Relaxed structures: VPd11

Films of VPd11 with (010) faces were cut to different thicknesses. Each has the bulk's composition, and bare surfaces. The in-plane lattice was held at the bulk's, and all atoms relaxed.

VPd11 (Cmmm), relaxed in PBEsol:
{"group": "Cmmm", "cell": {"a": 3.836, "b": 11.586, "c": 7.747}, "sites": [["Pd", "2d", 0, 0, 0.5], ["Pd", "4i", 0, 0.3379, 0], ["Pd", "4j", 0, 0.3337, 0.5], ["Pd", "4l", 0, 0.5, 0.2408], ["Pd", "8n", 0, 0.1646, 0.2443], ["V", "2a", 0, 0, 0]]}

The (010) surface of VPd11 (Cmmm), 5.8 Å film, relaxed in r2SCAN:
12
Lattice="7.8101 0 0 0 3.8603 0 0 0 16.8524" pbc="T T F"
Pd 0 0 6.532
Pd 3.905 0 6.518
Pd 1.872 1.93 6.556
Pd 5.938 1.93 6.556
Pd 1.886 0 8.426
Pd 5.924 0 8.426
V 0 1.93 8.426
Pd 3.905 1.93 8.426
Pd 0 0 10.32
Pd 3.905 0 10.335
Pd 1.872 1.93 10.296
Pd 5.938 1.93 10.296

The (010) surface of VPd11 (Cmmm), 5.8 Å film, relaxed in PBEsol:
12
Lattice="7.7466 0 0 0 3.8358 0 0 0 16.8524" pbc="T T F"
Pd 3.873 0 6.532
Pd 0 0 6.563
Pd 1.869 1.918 6.571
Pd 5.878 1.918 6.571
Pd 1.888 0 8.426
Pd 5.858 0 8.426
V 0 1.918 8.426
Pd 3.873 1.918 8.426
Pd 0 0 10.289
Pd 3.873 0 10.32
Pd 1.869 1.918 10.281
Pd 5.878 1.918 10.281

The (010) surface of VPd11 (Cmmm), 11.6 Å film, relaxed in r2SCAN:
24
Lattice="7.8101 0 0 0 3.8603 0 0 0 22.6454" pbc="T T F"
Pd 0 0 6.489
Pd 3.905 0 6.511
Pd 1.89 1.93 6.531
Pd 5.92 1.93 6.531
V 0 1.93 8.349
Pd 1.878 0 8.401
Pd 5.932 0 8.401
Pd 3.905 1.93 8.427
Pd 0 0 10.285
Pd 1.894 1.93 10.322
Pd 5.916 1.93 10.322
Pd 3.905 0 10.358
Pd 1.894 0 12.323
Pd 5.916 0 12.323
Pd 3.905 1.93 12.288
Pd 0 1.93 12.361
Pd 3.905 0 14.219
Pd 1.878 1.93 14.244
Pd 5.932 1.93 14.244
V 0 0 14.296
Pd 1.89 0 16.114
Pd 5.92 0 16.114
Pd 3.905 1.93 16.134
Pd 0 1.93 16.156

The (010) surface of VPd11 (Cmmm), 11.6 Å film, relaxed in PBEsol:
24
Lattice="7.7466 0 0 0 3.8358 0 0 0 22.6454" pbc="T T F"
Pd 0 0 6.54
Pd 3.873 0 6.552
Pd 1.886 1.918 6.573
Pd 5.86 1.918 6.573
Pd 1.874 0 8.427
Pd 5.872 0 8.427
V 0 1.918 8.372
Pd 3.873 1.918 8.45
Pd 0 0 10.295
Pd 1.884 1.918 10.335
Pd 5.862 1.918 10.335
Pd 3.873 0 10.365
Pd 1.884 0 12.31
Pd 5.862 0 12.31
Pd 3.873 1.918 12.281
Pd 0 1.918 12.35
Pd 3.873 0 14.196
Pd 1.874 1.918 14.219
Pd 5.872 1.918 14.219
V 0 0 14.273
Pd 1.886 0 16.073
Pd 5.86 0 16.073
Pd 0 1.918 16.105
Pd 3.873 1.918 16.093

The (010) surface of VPd11 (Cmmm), 17.4 Å film, relaxed in r2SCAN:
36
Lattice="7.8101 0 0 0 3.8603 0 0 0 28.4383" pbc="T T F"
Pd 0 0 6.456
Pd 3.905 0 6.484
Pd 1.889 1.93 6.501
Pd 5.921 1.93 6.501
V 0 1.93 8.313
Pd 1.875 0 8.374
Pd 5.935 0 8.374
Pd 3.905 1.93 8.396
Pd 0 0 10.259
Pd 3.905 0 10.332
Pd 1.893 1.93 10.297
Pd 5.917 1.93 10.297
Pd 1.9 0 12.301
Pd 5.91 0 12.301
Pd 0 1.93 12.329
Pd 3.905 1.93 12.272
V 0 0 14.219
Pd 3.905 0 14.219
Pd 1.874 1.93 14.219
Pd 5.936 1.93 14.219
Pd 1.9 0 16.138
Pd 5.91 0 16.138
Pd 0 1.93 16.109
Pd 3.905 1.93 16.166
Pd 3.905 0 18.106
Pd 1.893 1.93 18.141
Pd 5.917 1.93 18.141
Pd 0 0 18.179
Pd 3.905 1.93 20.042
Pd 1.875 0 20.064
Pd 5.935 0 20.064
V 0 1.93 20.126
Pd 1.889 1.93 21.937
Pd 5.921 1.93 21.937
Pd 0 0 21.982
Pd 3.905 0 21.954

The (010) surface of VPd11 (Cmmm), 17.4 Å film, relaxed in PBEsol:
36
Lattice="7.7466 0 0 0 3.8358 0 0 0 28.4383" pbc="T T F"
Pd 0 0 6.534
Pd 3.873 0 6.55
Pd 1.886 1.918 6.569
Pd 5.861 1.918 6.569
Pd 1.872 0 8.425
Pd 5.874 0 8.425
V 0 1.918 8.366
Pd 3.873 1.918 8.445
Pd 0 0 10.294
Pd 1.884 1.918 10.335
Pd 5.862 1.918 10.335
Pd 3.873 0 10.365
Pd 1.891 0 12.313
Pd 5.855 0 12.313
Pd 0 1.918 12.342
Pd 3.873 1.918 12.291
V 0 0 14.219
Pd 3.873 0 14.219
Pd 1.866 1.918 14.219
Pd 5.881 1.918 14.219
Pd 1.891 0 16.125
Pd 5.855 0 16.125
Pd 0 1.918 16.097
Pd 3.873 1.918 16.147
Pd 0 0 18.144
Pd 3.873 0 18.073
Pd 1.884 1.918 18.104
Pd 5.862 1.918 18.104
Pd 1.872 0 20.013
Pd 5.874 0 20.013
Pd 3.873 1.918 19.993
V 0 1.918 20.072
Pd 0 0 21.905
Pd 3.873 0 21.889
Pd 1.886 1.918 21.869
Pd 5.861 1.918 21.869
